Relaxed surfaces of NbAlN2 (P63mc)

Miller indices refer to the conventional cell with roughly a = 3.0 Å, c = 10.7 Å. A slab's termination, or an adsorbate's site, needn't be the most stable one. Unless it was free, the lattice is the bulk crystal's, which may come from another functional.

A (10-11) slab (10 Al, 20 N and 10 Nb atoms), relaxed in r2SCAN with the first 13 atoms held:
40
Lattice="3.0303 0 0 1.5151 11.0457 0 0 0 27.578" pbc="T T F"
N 3.03 8.341 11.826
N 1.515 5.629 12.063
N 1.515 0.002 12.488
Nb 3.03 3.898 12.541
Al 3.03 0.566 13.527
Nb 3.03 9.109 13.815
N 3.03 2.299 13.951
Al 1.515 5.985 13.952
N 1.515 7.718 14.375
N 3.03 5.005 14.613
N 1.515 10.424 15.037
Nb 1.515 3.274 15.09
Al 3.03 10.988 16.076
N 1.515 1.021 7.549
Al 3.03 1.886 8.03
Nb 3.03 10.545 8.835
N 3.03 3.501 8.86
N 1.515 9.074 8.967
Al 1.515 7.306 9.112
N 3.03 6.312 9.552
Nb 1.515 4.401 9.919
N 3.03 0.577 10.046
Al 1.515 1.222 10.958
Nb 1.515 9.73 11.286
N 1.515 2.956 11.395
Al 3.03 6.59 11.441
Nb 1.515 8.499 16.345
N 1.515 1.683 16.482
Al 3.03 5.334 16.542
N 3.03 7.093 16.898
N 1.515 4.353 17.188
N 3.03 9.745 17.509
Nb 3.03 2.604 17.62
Nb 3.03 7.74 18.843
Al 1.515 10.138 18.755
N 3.03 0.923 19.102
Al 1.515 4.712 19.198
N 1.515 6.491 19.449
N 3.03 3.613 19.633
Nb 1.515 2.05 20.022

A (10-10) slab (8 Al, 16 N and 8 Nb atoms), relaxed in r2SCAN:
32
Lattice="3.0303 0 0 0 10.7294 0 0 0 25.2771" pbc="T T F"
Nb 0 0.038 7.436
N 1.515 9.432 8.022
N 1.515 1.414 8.271
Al 1.515 7.757 8.594
Al 0 2.311 8.974
N 0 4.075 9.237
N 0 6.905 9.25
Nb 1.515 10.63 9.943
Nb 1.515 5.191 10.056
N 0 1.485 10.814
N 0 9.437 10.837
Al 0 7.652 11.014
Al 1.515 2.294 11.645
N 1.515 4.085 11.82
N 1.515 6.856 11.854
Nb 0 10.665 12.574
Nb 0 5.3 12.703
N 1.515 1.491 13.423
N 1.515 9.45 13.457
Al 1.515 7.658 13.632
Al 0 2.287 14.263
N 0 4.072 14.441
N 0 6.85 14.463
Nb 1.515 10.556 15.221
Nb 1.515 5.265 15.334
N 0 1.54 16.027
N 0 9.44 16.04
Al 0 7.676 16.303
Al 1.515 2.392 16.683
N 1.515 6.779 17.006
N 1.515 4.067 17.255
Nb 0 5.403 17.841

A (10-11) slab (10 Al, 20 N and 10 Nb atoms), relaxed in r2SCAN with the first 14 atoms held:
40
Lattice="3.0303 0 0 1.5151 11.0457 0 0 0 26.5396" pbc="T T F"
N 1.515 0.002 11.45
Nb 3.03 3.898 11.502
Al 3.03 0.566 12.488
Nb 3.03 9.109 12.777
N 3.03 2.299 12.912
Al 1.515 5.985 12.913
N 1.515 7.718 13.337
N 3.03 5.005 13.574
N 1.515 10.424 13.999
Nb 1.515 3.274 14.051
Al 3.03 10.988 15.037
Nb 1.515 8.486 15.326
N 1.515 1.675 15.461
Al 3.03 5.361 15.462
Al 3.03 1.681 7.239
Nb 3.03 10.526 7.792
N 3.03 3.431 7.85
N 1.515 9.061 8.012
Al 1.515 7.292 8.093
N 3.03 6.292 8.5
Nb 1.515 4.364 8.87
N 3.03 0.542 9.054
Al 1.515 1.221 9.929
Nb 1.515 9.706 10.209
N 1.515 2.947 10.371
Al 3.03 6.571 10.392
N 3.03 8.333 10.769
N 1.515 5.617 11.028
N 3.03 7.113 16.004
N 1.515 4.353 16.122
N 3.03 9.803 16.437
Nb 3.03 2.584 16.575
Al 1.515 10.221 17.591
N 3.03 0.921 18.035
Al 1.515 4.551 18.149
Nb 3.03 7.528 18.084
N 3.03 3.507 18.6
N 1.515 6.252 18.572
N 1.515 8.761 18.637
Nb 1.515 1.986 18.999

A (20-21) slab (16 Al, 32 N and 16 Nb atoms), relaxed in r2SCAN with the first 29 atoms held:
64
Lattice="3.0303 0 0 1.5151 21.6187 0 0 0 26.0945" pbc="T T F"
Nb 1.515 15.589 10.89
Al 1.515 1.746 10.96
N 3.03 8.948 10.959
N 1.515 3.517 11.176
N 3.03 11.714 11.297
N 1.515 6.283 11.514
Nb 1.515 20.914 11.541
Al 3.03 17.827 12.045
Nb 3.03 4.62 12.192
Al 1.515 12.396 12.262
N 3.03 19.599 12.262
N 1.515 14.167 12.479
N 1.515 0.745 12.6
Nb 3.03 9.945 12.844
N 1.515 16.933 12.817
Al 1.515 6.859 13.347
Nb 3.03 15.27 13.495
Al 3.03 1.427 13.564
N 1.515 8.63 13.564
N 3.03 3.199 13.781
N 1.515 11.395 13.902
N 3.03 5.964 14.119
Nb 3.03 20.595 14.146
Al 1.515 17.509 14.65
Nb 1.515 4.302 14.797
Al 3.03 12.078 14.867
N 1.515 19.28 14.866
N 3.03 13.849 15.083
N 3.03 0.427 15.205
N 1.515 1.185 7.564
Nb 3.03 10.741 7.775
Al 3.03 2.088 7.962
N 1.515 9.334 8.158
Al 1.515 7.579 8.418
N 3.03 3.789 8.594
N 1.515 11.983 8.789
N 3.03 6.653 8.946
Nb 3.03 21.443 9.015
N 1.515 20.003 9.301
Nb 1.515 4.791 9.544
Al 3.03 12.804 9.601
Al 1.515 18.262 9.622
N 3.03 14.553 9.97
N 3.03 1.032 10.095
Nb 1.515 10.258 10.236
N 3.03 17.344 10.226
Al 3.03 7.159 10.785
N 3.03 16.614 15.427
Nb 1.515 9.506 15.451
Al 3.03 6.513 16.064
N 3.03 8.3 16.109
Nb 1.515 14.948 16.104
Al 1.515 0.958 16.344
N 1.515 2.814 16.482
N 3.03 11.128 16.508
N 1.515 5.529 16.673
Nb 1.515 20.21 16.714
Nb 3.03 4.03 17.256
Al 1.515 11.891 17.265
Al 3.03 17.282 17.36
N 3.03 19.062 17.473
N 1.515 13.546 17.905
N 1.515 16.263 17.923
Nb 3.03 14.82 18.609

A (20-23) slab (18 Al, 36 N and 18 Nb atoms), relaxed in r2SCAN with the first 31 atoms held:
72
Lattice="3.0303 0 0 1.5151 22.8575 0 0 0 26.4902" pbc="T T F"
Nb 1.515 9.105 11.093
Al 3.03 11.624 11.086
N 3.03 22.156 11.223
N 1.515 4.938 11.428
N 3.03 7.66 11.495
Nb 3.03 3.165 11.709
N 3.03 13.299 11.7
Al 1.515 16.962 12.112
Nb 3.03 20.082 12.325
Al 1.515 22.601 12.317
N 3.03 10.276 12.454
N 3.03 15.915 12.66
N 1.515 18.637 12.727
N 3.03 1.418 12.932
Nb 1.515 14.141 12.941
Al 1.515 5.081 13.344
Al 1.515 10.72 13.549
Nb 3.03 8.201 13.557
N 1.515 21.252 13.686
N 3.03 4.034 13.892
N 1.515 6.756 13.959
Nb 1.515 2.261 14.173
N 1.515 12.395 14.164
Al 3.03 16.058 14.576
Nb 1.515 19.178 14.789
Al 3.03 21.697 14.781
N 1.515 9.372 14.918
N 1.515 15.011 15.123
N 3.03 17.733 15.19
N 1.515 0.515 15.396
Nb 3.03 13.238 15.405
Al 3.03 1.326 7.366
N 3.03 11.821 7.654
N 3.03 3.082 8.096
Al 1.515 12.612 8.252
Al 1.515 6.916 8.671
N 1.515 8.693 8.721
Nb 3.03 10.166 8.755
N 3.03 0.127 8.858
N 3.03 5.882 8.995
Nb 1.515 3.885 9.147
N 1.515 14.131 9.246
Al 1.515 0.666 9.74
Al 3.03 17.86 9.862
Nb 1.515 21.088 9.938
N 3.03 19.628 10.017
N 1.515 11.119 10.073
N 1.515 16.844 10.215
Nb 3.03 14.9 10.395
N 1.515 2.326 10.493
Al 3.03 5.964 10.907
Al 3.03 4.089 15.81
Nb 1.515 7.28 15.991
N 3.03 20.31 16.07
Al 3.03 9.686 16.169
N 3.03 5.784 16.327
N 1.515 3.085 16.386
Nb 3.03 1.316 16.628
N 3.03 11.431 16.738
Al 1.515 15.178 17.175
Nb 3.03 18.205 17.19
N 3.03 8.178 17.283
Al 1.515 20.591 17.365
N 3.03 14.044 17.501
N 1.515 16.898 17.663
Nb 1.515 12.466 17.753
N 1.515 22.372 17.931
Nb 3.03 6.305 18.232
Al 1.515 3.31 18.401
N 3.03 2.176 18.731
N 1.515 5.095 18.822
Nb 1.515 0.559 18.965
